Relaxed structures from a DFT study of interstitial C near the interface of SiO2 on 4H-SiC(1-100)

They can include metastable forms and reference structures, such as a clean host or a free molecule. Learned potentials proposed many of the starting structures, and made any amorphous part.

A periodic cell (C81H4O69Si112, charge -4), relaxed in r2SCAN:
266
Lattice="12.3112 0 0 0 10.0772 0 -0.1149 0.7693 25.09" pbc="T T T"
Si 4.49 5.297 0.212
Si 7.562 5.273 0.181
C 1.42 7.192 0.22
C 4.539 7.193 0.22
H 2.993 10.029 0.185
Si 10.667 5.165 0.312
Si 1.421 5.303 0.305
C 10.596 7.056 0.284
C 7.592 7.051 0.385
Si 6.045 2.705 1.138
Si 2.975 2.795 1.131
C 6.019 4.577 1.056
C 9.098 4.557 1.119
Si 6.124 7.739 1.124
Si 9.053 7.73 1.147
Si 2.993 7.768 1.14
Si 12.169 7.767 1.114
Si 9.124 2.72 1.215
Si 12.228 2.67 1.155
C 12.233 4.56 1.156
C 2.97 4.685 1.19
C 2.983 9.639 1.212
C 12.168 9.649 1.187
C 6.108 9.65 1.205
C 9.134 9.654 1.196
Si 1.435 0.203 2.04
Si 4.54 0.207 2.04
C 1.465 2.1 2.025
C 4.494 2.109 2.012
Si 7.611 0.197 2.103
Si 10.655 0.191 2.098
C 7.581 2.099 2.074
C 10.684 2.092 2.07
Si 6.053 5.241 2.877
Si 9.12 5.242 2.896
Si 12.215 5.217 2.934
C 2.981 7.15 2.93
C 6.043 7.134 2.94
C 12.204 7.118 2.9
Si 2.984 5.263 2.954
C 9.148 7.132 2.955
Si 1.452 2.72 3.815
Si 4.514 2.723 3.802
Si 7.598 2.724 3.83
Si 10.684 2.72 3.831
C 1.446 4.609 3.837
C 4.526 4.61 3.812
C 7.591 4.61 3.804
C 10.668 4.605 3.811
Si 7.599 7.739 3.825
Si 10.672 7.743 3.823
Si 1.437 7.756 3.808
Si 4.529 7.762 3.82
C 1.438 9.647 3.821
C 4.531 9.654 3.825
C 7.614 9.636 3.865
C 10.681 9.635 3.858
Si 2.987 0.196 4.708
Si 6.069 0.198 4.721
Si 9.151 0.193 4.744
Si 12.222 0.197 4.728
C 2.984 2.093 4.7
C 6.057 2.095 4.698
C 9.147 2.093 4.723
C 12.223 2.094 4.708
Si 1.448 5.236 5.617
Si 4.531 5.24 5.591
Si 7.609 5.241 5.59
Si 10.687 5.238 5.593
C 1.45 7.133 5.593
C 4.535 7.135 5.595
C 7.614 7.132 5.612
C 10.687 7.128 5.593
Si 2.985 2.719 6.476
Si 6.071 2.719 6.468
Si 9.163 2.719 6.499
Si 12.227 2.719 6.487
C 2.998 4.607 6.495
C 6.069 4.607 6.472
C 9.157 4.608 6.487
C 12.215 4.604 6.495
Si 3.004 7.748 6.488
Si 12.214 7.749 6.487
Si 6.075 7.754 6.495
Si 9.161 7.751 6.503
C 2.995 9.641 6.485
C 6.08 9.646 6.495
C 9.168 9.644 6.516
C 12.231 9.64 6.499
C 1.446 2.078 7.348
C 4.535 2.093 7.336
C 7.615 2.094 7.36
C 10.703 2.097 7.403
Si 1.46 10.273 7.386
Si 4.536 10.27 7.372
Si 7.627 10.275 7.385
Si 10.711 10.271 7.417
Si 6.073 5.242 8.248
C 12.214 7.13 8.235
Si 2.992 5.231 8.299
Si 9.177 5.244 8.276
Si 12.236 5.236 8.296
C 3.02 7.13 8.255
C 6.09 7.134 8.27
C 9.173 7.136 8.278
Si 1.445 2.691 9.127
Si 4.541 2.726 9.097
Si 7.624 2.725 9.132
C 1.449 4.547 9.134
C 7.616 4.611 9.101
Si 1.451 7.764 9.108
C 4.561 9.629 9.138
Si 10.723 2.726 9.201
C 4.564 4.618 9.178
C 10.695 4.618 9.222
Si 4.552 7.744 9.183
Si 10.711 7.742 9.223
Si 7.637 7.76 9.164
C 7.646 9.649 9.158
C 10.728 9.639 9.195
C 1.475 9.652 9.162
C 3.011 2.049 9.923
C 6.069 2.092 9.967
C 9.158 2.09 10.026
Si 3.035 10.226 10.047
Si 6.095 10.283 10.01
C 12.258 2.09 10.118
Si -0.047 10.252 10.126
Si 9.192 10.281 10.065
C 1.17 7.015 10.67
Si 1.407 5.261 10.934
Si 7.616 5.258 10.851
C 7.641 7.154 10.945
Si 4.586 5.252 11.012
Si 10.704 5.287 11.047
C 4.624 7.146 10.977
C 10.636 7.164 11.02
Si 2.995 2.739 11.616
Si 6.03 2.716 11.721
C 2.99 4.616 11.744
Si 9.181 2.702 11.799
C 9.093 4.574 11.768
Si 6.157 7.826 11.842
C 3.111 9.626 11.847
C 6.125 9.71 11.779
Si -0.046 2.765 11.941
C 6.179 4.58 11.862
Si 9.149 7.821 11.886
C -0.029 9.616 11.927
C 9.201 9.708 11.859
C 12.229 4.634 11.966
Si -0.047 7.707 11.961
C 1.677 7.072 12.145
Si 3.277 7.764 12.149
C 7.57 2.14 12.633
C 4.486 2.159 12.603
C 1.578 2.049 12.662
C 10.697 2.091 12.722
Si 1.571 10.204 12.732
Si 4.596 10.367 12.677
Si 7.636 10.354 12.684
Si 10.761 10.299 12.806
O 8.674 4.972 13.142
Si 2.9 5.534 13.429
O 11.709 7.043 13.428
Si 7.133 4.476 13.512
O 3.798 6.936 13.522
O 6.4 7.541 13.469
O 8.955 7.594 13.525
Si 0.047 5.561 13.636
H 10.637 2.498 13.74
O 7.293 2.865 13.89
O 2.065 2.56 13.959
Si 3.699 2.881 14.113
H 4.664 9.903 14.079
O 7.605 9.761 14.213
O 3.893 4.477 14.317
O 1.525 5.411 14.316
Si 7.656 8.128 14.347
O 1.806 9.742 14.288
O 10.85 9.892 14.408
O 11.404 4.924 14.811
O 6.674 5.153 14.871
O 4.191 2.13 15.446
Si 1.832 9.017 15.733
O 2.824 7.739 15.906
O 7.672 7.83 15.942
Si 11.235 9.386 15.899
O 0.302 8.536 15.976
Si 11.344 4.604 16.37
Si 6.159 5.187 16.392
O 11.017 3.017 16.484
O 5.171 6.459 16.478
O 10.044 8.541 16.548
O 2.335 10.104 16.844
O 11.494 0.541 16.916
Si 4.224 2.873 16.874
O 5.513 3.813 16.944
Si 4.102 7.571 16.909
O 2.979 3.888 17.055
O 10.149 5.394 17.104
O 4.718 9.097 17.061
O 0.438 4.871 17.182
Si 8.592 8.322 17.22
O 7.473 5.236 17.292
Si 11.743 1.992 17.493
O 1.001 2.366 17.642
Si 1.567 3.881 17.807
Si 3.686 10.18 17.761
O 4.229 1.627 17.912
O 8 9.67 17.922
Si 8.844 5.515 18.049
O 8.739 7.13 18.344
O 3.565 7.164 18.381
O 11.16 2.232 18.972
O 8.957 4.396 19.23
O 1.897 4.234 19.347
O 3.41 9.642 19.259
Si 8.255 10.204 19.474
O 9.864 9.842 19.569
O 8.084 1.788 19.7
Si 3.769 8.099 19.716
O 0.017 8.417 19.987
O 5.25 7.993 20.242
Si 8.646 3.219 20.347
O 7.262 9.386 20.423
Si 11.089 9.373 20.525
Si 11.39 2.224 20.574
O 2.543 7.633 20.676
Si 1.306 4.415 20.836
O 0.618 5.886 20.892
O 11.747 0.709 21.029
Si 0.965 7.479 20.959
O 9.994 2.781 21.149
O 0.235 3.229 21.075
O 6.918 6.46 21.217
Si 6.585 8.106 21.376
O 7.779 4.002 21.486
O 10.409 8.455 21.605
O 2.504 4.197 21.935
Si 7.806 5.504 22.176
O 9.31 6.17 22.27
O 0.684 7.966 22.476
O 7.93 8.35 22.487
Si 9.401 7.777 22.647
O 5.479 8.243 22.622
O 2.936 9.019 23.187
Si 2.735 4.539 23.501
Si 1.397 8.817 23.638
O 7.325 5.407 23.737
Si 4.489 8.889 23.66
O 0.719 10.318 23.694
O 4.069 5.446 23.783
O 4.946 10.474 23.757
O 7.603 0.863 23.887
O 10.44 0.866 23.879
O 1.422 5.428 23.89
H 10.659 5.471 24.012
O 10.292 8.162 23.977
Si 11.921 1.047 24.565
Si 6.135 1.084 24.595
Si 9.019 1.185 24.621
O 2.819 3.279 24.566
O 5.916 2.701 24.765
O 12.158 2.668 24.762
O 9.032 2.813 24.817

A periodic cell (C81H4O69Si112, charge -4), relaxed in r2SCAN:
266
Lattice="12.3112 0 0 0 10.0772 0 -0.1149 0.7693 25.09" pbc="T T T"
Si 4.486 5.295 0.212
Si 7.564 5.27 0.175
C 1.414 7.19 0.222
C 4.535 7.191 0.221
H 2.986 10.027 0.189
Si 10.662 5.163 0.315
Si 1.417 5.301 0.305
C 10.592 7.054 0.288
C 7.589 7.049 0.388
Si 6.041 2.703 1.14
Si 2.97 2.793 1.131
C 6.018 4.574 1.052
C 9.095 4.555 1.124
Si 6.12 7.736 1.126
Si 2.987 7.765 1.142
Si 12.164 7.764 1.118
Si 9.119 2.718 1.22
Si 12.223 2.668 1.158
C 12.228 4.557 1.159
C 2.966 4.684 1.192
Si 9.05 7.728 1.151
C 2.977 9.636 1.216
C 6.102 9.648 1.209
C 12.163 9.647 1.19
C 9.129 9.652 1.201
Si 1.428 0.2 2.044
Si 4.534 0.205 2.043
C 1.46 2.098 2.029
C 4.489 2.107 2.014
Si 7.606 0.195 2.107
Si 10.649 0.188 2.103
C 7.576 2.097 2.079
C 10.679 2.09 2.076
Si 6.05 5.239 2.876
Si 9.115 5.24 2.9
Si 12.21 5.215 2.937
C 2.974 7.148 2.934
C 6.039 7.132 2.943
C 12.198 7.115 2.905
Si 2.979 5.26 2.956
C 9.145 7.13 2.962
Si 1.447 2.718 3.819
Si 4.508 2.721 3.804
Si 7.592 2.723 3.834
Si 10.678 2.718 3.837
C 1.44 4.607 3.84
C 4.522 4.608 3.811
C 7.586 4.609 3.808
C 10.664 4.604 3.818
Si 7.596 7.737 3.829
Si 10.669 7.741 3.832
Si 1.429 7.754 3.813
Si 4.524 7.759 3.822
C 1.429 9.645 3.826
C 4.523 9.652 3.83
C 7.608 9.635 3.87
C 10.675 9.634 3.864
Si 2.978 0.194 4.713
Si 6.061 0.196 4.724
Si 9.143 0.192 4.75
Si 12.214 0.194 4.734
C 2.978 2.09 4.704
C 6.051 2.092 4.702
C 9.141 2.092 4.729
C 12.217 2.092 4.716
Si 1.444 5.234 5.62
Si 4.527 5.237 5.591
Si 7.603 5.24 5.594
Si 10.682 5.237 5.599
C 1.441 7.13 5.599
C 4.531 7.132 5.595
C 7.613 7.131 5.617
C 10.687 7.127 5.608
Si 2.979 2.713 6.48
Si 6.062 2.717 6.472
Si 9.155 2.72 6.505
Si 12.222 2.717 6.494
C 2.995 4.602 6.494
C 6.063 4.604 6.475
C 9.151 4.609 6.493
C 12.211 4.605 6.503
Si 2.998 7.746 6.487
Si 12.213 7.747 6.508
Si 6.072 7.752 6.496
Si 9.158 7.752 6.513
C 2.982 9.637 6.49
C 6.072 9.643 6.499
C 9.159 9.644 6.523
C 12.218 9.637 6.508
C 4.527 2.087 7.34
C 1.438 2.072 7.356
C 7.607 2.093 7.365
C 10.696 2.101 7.413
Si 1.443 10.265 7.397
Si 4.525 10.264 7.377
Si 7.615 10.275 7.391
Si 10.7 10.276 7.424
C 3.014 7.126 8.24
Si 2.994 5.232 8.294
Si 6.066 5.241 8.252
Si 9.17 5.246 8.282
Si 12.23 5.233 8.301
C 6.091 7.131 8.264
C 9.175 7.139 8.296
C 12.217 7.129 8.275
Si 1.437 2.684 9.134
Si 4.531 2.718 9.102
Si 7.612 2.725 9.137
C 1.452 4.54 9.126
C 7.609 4.612 9.107
Si 1.471 7.751 9.143
C 4.541 9.62 9.139
Si 10.715 2.734 9.212
C 4.556 4.608 9.183
C 10.688 4.628 9.228
Si 4.552 7.728 9.186
Si 7.628 7.761 9.169
Si 10.713 7.76 9.232
C 1.439 9.645 9.178
C 7.633 9.65 9.164
C 10.709 9.65 9.206
C 3.001 2.044 9.933
C 6.059 2.083 9.971
C 9.149 2.1 10.032
Si 3.006 10.213 10.046
Si 6.073 10.271 10.013
C 12.249 2.101 10.133
Si 9.171 10.294 10.075
Si 12.234 10.271 10.142
C 1.737 6.98 10.713
Si 1.504 5.221 10.908
Si 7.616 5.26 10.856
Si 4.599 5.252 11.018
C 4.66 7.13 10.962
C 7.653 7.157 10.951
C 10.689 7.19 11.048
Si 10.726 5.292 11.056
Si 2.993 2.705 11.638
Si 6.02 2.692 11.728
Si 9.165 2.726 11.8
C 3.019 4.567 11.8
C 9.099 4.596 11.77
Si 6.136 7.806 11.849
C 3.033 9.567 11.813
C 6.102 9.687 11.778
C 6.181 4.562 11.868
C -0.043 4.676 11.915
Si 3.049 7.647 11.937
Si 9.135 7.842 11.886
C 9.179 9.733 11.873
Si -0.05 2.803 11.958
C 12.199 9.708 11.972
C 1.311 7.129 12.211
Si 12.039 7.86 12.217
C 4.481 2.082 12.602
C 7.564 2.139 12.639
C 1.57 2.05 12.684
C 10.673 2.169 12.748
Si 1.544 10.207 12.738
Si 4.542 10.273 12.655
Si 7.599 10.352 12.69
Si 10.707 10.396 12.847
O 8.675 4.968 13.147
O 3.695 6.845 13.325
Si 7.134 4.472 13.516
Si 3.017 5.384 13.509
O 6.368 7.525 13.483
O 8.925 7.603 13.513
Si 0.189 5.721 13.551
H 10.6 2.614 13.749
O 11.6 7.155 13.663
O 7.28 2.861 13.896
O 2.092 2.539 13.983
Si 3.738 2.773 14.134
H 4.606 9.815 14.059
O 7.569 9.755 14.217
O 1.615 5.391 14.322
Si 7.628 8.121 14.35
O 1.796 9.764 14.294
O 4.005 4.371 14.367
O 10.838 9.95 14.433
O 11.543 4.939 14.722
O 6.691 5.161 14.873
O 4.216 2.046 15.482
Si 1.855 9.03 15.732
O 2.864 7.755 15.872
O 7.676 7.821 15.942
Si 11.248 9.404 15.908
O 0.323 8.565 15.992
Si 11.408 4.62 16.269
O 11.083 3.025 16.405
Si 6.178 5.176 16.395
O 5.171 6.439 16.481
O 10.055 8.548 16.533
O 2.369 10.107 16.846
O 11.496 0.551 16.936
Si 4.253 2.846 16.886
O 5.542 3.789 16.928
Si 4.118 7.57 16.908
O 3.009 3.866 17.044
O 10.173 5.368 17.01
O 4.744 9.089 17.08
O 0.473 4.878 17.15
Si 8.611 8.312 17.211
O 7.492 5.229 17.291
Si 11.76 2.02 17.463
O 1.02 2.372 17.646
Si 1.589 3.888 17.79
Si 3.711 10.176 17.776
O 4.259 1.62 17.947
O 8.004 9.65 17.919
Si 8.897 5.495 17.996
O 8.793 7.107 18.315
O 3.559 7.165 18.373
O 11.154 2.277 18.934
O 9.009 4.385 19.189
O 1.922 4.256 19.329
O 3.414 9.636 19.268
Si 8.261 10.203 19.464
O 9.87 9.842 19.555
O 8.097 1.791 19.682
Si 3.771 8.091 19.716
O 0.013 8.406 19.985
O 5.254 7.986 20.238
Si 8.674 3.224 20.316
O 7.266 9.39 20.42
Si 11.405 2.236 20.532
Si 11.098 9.382 20.511
O 2.546 7.626 20.677
Si 1.323 4.42 20.817
O 0.621 5.883 20.886
O 11.775 0.721 20.977
O 0.254 3.231 21.043
Si 0.966 7.475 20.957
O 10.012 2.777 21.131
O 6.926 6.468 21.216
Si 6.588 8.111 21.374
O 7.811 4.021 21.452
O 10.414 8.507 21.624
O 2.508 4.201 21.93
Si 7.828 5.514 22.162
O 9.328 6.192 22.254
O 0.684 7.96 22.475
O 7.93 8.359 22.489
Si 9.407 7.796 22.645
O 5.478 8.249 22.617
O 2.932 9.017 23.19
Si 2.731 4.538 23.498
Si 1.392 8.814 23.638
O 7.351 5.407 23.726
Si 4.485 8.889 23.66
O 0.71 10.313 23.694
O 4.065 5.445 23.784
O 4.939 10.474 23.762
O 7.598 0.862 23.892
O 10.434 0.865 23.881
O 1.418 5.426 23.891
H 10.65 5.47 24.014
O 10.293 8.166 23.983
Si 11.916 1.044 24.567
Si 6.13 1.082 24.599
Si 9.014 1.184 24.625
O 2.814 3.279 24.566
O 5.912 2.699 24.768
O 12.152 2.665 24.766
O 9.027 2.811 24.823

A periodic cell (C81H4O69Si112, charge +1, net moment 1 μB), relaxed in r2SCAN:
266
Lattice="12.3112 0 0 0 10.0772 0 -0.1149 0.7693 25.09" pbc="T T T"
C 4.608 7.216 0.145
Si 7.622 5.191 0.193
Si 4.531 5.301 0.175
C 7.757 7.096 0.209
C 1.489 7.208 0.238
H 3.038 10.06 0.172
Si 1.481 5.317 0.316
Si 10.749 5.172 0.355
C 10.739 7.063 0.373
Si 6.097 2.717 1.14
Si 3.03 2.811 1.131
C 6.076 4.603 1.06
C 9.154 4.571 1.138
Si 3.058 7.792 1.125
Si 6.162 7.8 1.056
Si 9.187 2.727 1.232
Si 12.297 2.68 1.161
C 12.301 4.566 1.18
C 3.036 4.705 1.19
Si 9.212 7.788 1.203
Si 12.28 7.79 1.182
C 3.046 9.66 1.196
C 6.169 9.682 1.159
C 9.194 9.683 1.18
C 12.236 9.668 1.193
Si 1.501 0.226 2.04
Si 4.595 0.234 2.021
C 1.529 2.118 2.038
C 4.554 2.132 2.013
Si 7.667 0.219 2.089
Si 10.725 0.216 2.095
C 7.635 2.116 2.074
C 10.746 2.111 2.078
Si 6.112 5.248 2.883
Si 9.182 5.244 2.926
C 6.149 7.148 2.86
C 12.286 7.134 2.946
C 3.057 7.172 2.92
Si 12.285 5.234 2.954
Si 3.048 5.283 2.953
C 9.207 7.141 2.96
Si 1.515 2.741 3.821
Si 4.574 2.744 3.804
Si 7.654 2.739 3.834
Si 10.745 2.737 3.839
C 4.587 4.635 3.817
C 7.646 4.627 3.816
C 10.732 4.625 3.829
Si 1.515 7.782 3.824
Si 4.606 7.787 3.786
Si 7.663 7.768 3.822
Si 10.751 7.765 3.843
C 1.502 9.669 3.822
C 4.598 9.675 3.805
C 7.671 9.656 3.849
C 1.514 4.631 3.852
C 10.738 9.653 3.854
Si 3.05 0.222 4.693
Si 6.128 0.221 4.705
Si 9.207 0.214 4.733
Si 12.28 0.219 4.718
C 3.046 2.118 4.707
C 6.114 2.116 4.701
C 9.204 2.112 4.724
C 12.284 2.117 4.719
Si 1.509 5.264 5.625
Si 4.591 5.265 5.593
Si 7.66 5.261 5.601
Si 10.742 5.26 5.609
C 10.752 7.15 5.626
C 1.515 7.158 5.615
C 4.6 7.161 5.581
C 7.664 7.153 5.613
Si 3.044 2.748 6.476
Si 6.127 2.744 6.466
Si 9.213 2.739 6.496
Si 12.277 2.746 6.49
C 3.055 4.637 6.512
C 6.119 4.632 6.488
C 9.209 4.628 6.497
C 12.275 4.635 6.521
Si -0.023 7.778 6.515
Si 3.062 7.784 6.482
Si 6.125 7.781 6.495
Si 9.211 7.776 6.502
C 3.049 9.674 6.476
C 6.136 9.668 6.48
C 9.216 9.664 6.506
C 12.278 9.665 6.495
Si 4.597 0.226 7.339
C 4.59 2.125 7.339
Si 1.501 0.229 7.356
C 1.497 2.126 7.369
C 7.668 2.114 7.359
C 10.754 2.121 7.409
Si 7.676 10.298 7.367
Si 10.752 10.299 7.394
Si -0.037 5.263 8.309
Si 3.059 5.27 8.296
Si 6.118 5.264 8.261
Si 9.214 5.259 8.277
C -0.021 7.154 8.323
C 3.065 7.162 8.273
C 6.124 7.156 8.294
C 9.216 7.152 8.289
Si 1.49 2.749 9.137
Si 7.671 2.741 9.122
Si 4.597 2.759 9.091
C 7.66 4.626 9.112
C 1.493 9.671 9.127
C 4.607 9.659 9.1
C 7.689 9.665 9.142
Si 10.755 2.745 9.196
C 1.507 4.646 9.199
C 10.737 4.634 9.235
C 4.602 4.656 9.215
Si 1.543 7.789 9.171
Si 4.584 7.782 9.188
Si 7.674 7.78 9.162
Si 10.742 7.776 9.199
C 10.756 9.666 9.181
C 3.051 2.086 9.91
Si 3.062 10.275 9.924
C 6.116 2.103 9.955
C 9.2 2.11 10.034
Si 6.137 10.298 9.974
Si 9.217 10.304 10.046
C -0.004 2.127 10.126
Si -0.023 10.3 10.065
Si 7.649 5.258 10.856
C 7.659 7.154 10.949
Si 1.55 5.301 10.98
Si 10.734 5.273 11.042
C 1.679 7.241 11.002
C 10.746 7.164 11.022
Si 4.606 5.286 11.052
C 4.467 7.234 11.071
Si 3.046 2.695 11.613
C 3.062 9.502 11.63
Si 6.075 2.708 11.697
C 3.041 7.898 11.688
C 6.164 9.686 11.741
Si 9.213 2.715 11.803
C 3.048 4.563 11.824
C 9.126 4.592 11.798
Si 0.023 7.773 11.827
Si 6.146 7.829 11.85
C 9.222 9.716 11.841
Si 0.004 2.762 11.944
C 6.198 4.588 11.87
Si 9.183 7.837 11.888
C -0.035 9.628 11.877
C -0.007 4.673 11.955
C 4.526 2.055 12.529
Si 1.585 10.166 12.548
Si 4.587 10.281 12.505
C 7.603 2.143 12.634
C 1.635 1.967 12.655
C 10.743 2.112 12.727
Si 7.651 10.354 12.678
Si 10.755 10.317 12.784
O 8.694 4.963 13.173
O 0.056 7.112 13.342
Si 7.144 4.467 13.524
O 6.424 7.521 13.468
O 9.011 7.589 13.527
Si 3.101 5.008 13.607
Si 0.138 5.5 13.638
Si 3.341 7.84 13.612
H 10.67 2.49 13.757
O 3.931 6.365 13.831
O 7.288 2.853 13.889
H 4.393 8.855 13.884
O 2.15 2.222 14.018
O 1.94 9.319 14.024
Si 3.811 2.415 14.167
O 1.625 5.2 14.228
O 7.621 9.744 14.197
Si 7.685 8.114 14.344
O 10.831 9.857 14.365
O 4.007 3.999 14.467
O 6.595 5.142 14.849
O 11.433 5.122 14.832
O 4.261 1.777 15.562
O 2.834 7.729 15.583
Si 1.728 8.992 15.647
O 7.638 7.811 15.931
O 0.221 8.544 15.904
Si 11.142 9.429 15.893
O 11.057 3.081 16.436
Si 11.374 4.67 16.388
Si 6.129 5.085 16.384
O 5.07 6.326 16.537
O 9.943 8.652 16.597
O 2.297 10.083 16.669
O 11.516 0.597 16.824
Si 4.009 7.466 16.829
Si 4.236 2.728 16.904
O 5.521 3.68 16.907
O 4.601 8.976 17.044
O 2.983 3.739 17.077
O 0.507 4.887 17.135
O 10.169 5.431 17.131
O 7.459 5.2 17.237
Si 8.487 8.333 17.249
Si 11.692 2.026 17.49
O 0.94 2.374 17.748
Si 3.592 10.116 17.703
Si 1.572 3.866 17.85
O 4.189 1.512 17.988
Si 8.814 5.499 18.024
O 7.759 9.626 17.952
O 3.121 7.116 18.126
O 8.656 7.112 18.334
O 11 2.156 18.93
O 3.121 9.545 19.135
O 8.888 4.346 19.172
O 1.849 4.311 19.375
Si 3.28 7.973 19.524
Si 8.001 10.188 19.499
O 9.575 9.764 19.602
O 7.882 1.769 19.796
O 4.788 7.727 20.044
Si 8.551 3.233 20.343
O 11.667 8.134 20.353
O 6.974 9.285 20.435
Si 11.273 2.153 20.536
O 2.058 7.565 20.455
Si 10.654 9.364 20.739
Si 1.215 4.323 20.872
O 0.209 3.063 20.991
Si 6.062 8.036 21.02
O 11.534 10.703 21.016
O 9.901 2.775 21.12
O 0.377 5.711 21.052
Si 0.582 7.32 21.081
O 6.886 6.649 21.219
O 7.775 4.173 21.451
O 9.649 9.003 21.942
O 2.436 4.146 21.95
Si 7.777 5.652 22.163
O 9.206 6.456 22.332
O 5.409 8.334 22.457
O 0.614 7.898 22.575
Si 9.343 7.916 23.068
O 2.919 8.994 23.111
Si 2.743 4.523 23.498
Si 1.392 8.809 23.644
Si 4.462 8.942 23.597
O 7.301 5.489 23.718
O 0.749 10.32 23.675
O 4.986 10.496 23.719
O 4.093 5.436 23.756
O 7.648 0.929 23.856
O 10.491 0.902 23.886
O 1.458 5.441 23.907
O 7.964 8.265 23.899
H 10.687 5.522 24.034
O 10.623 8.15 24.043
Si 6.172 1.138 24.552
Si 11.979 1.065 24.564
Si 9.069 1.238 24.601
O 2.858 3.28 24.576
O -0.091 2.684 24.77
O 5.952 2.747 24.751
O 9.079 2.86 24.819
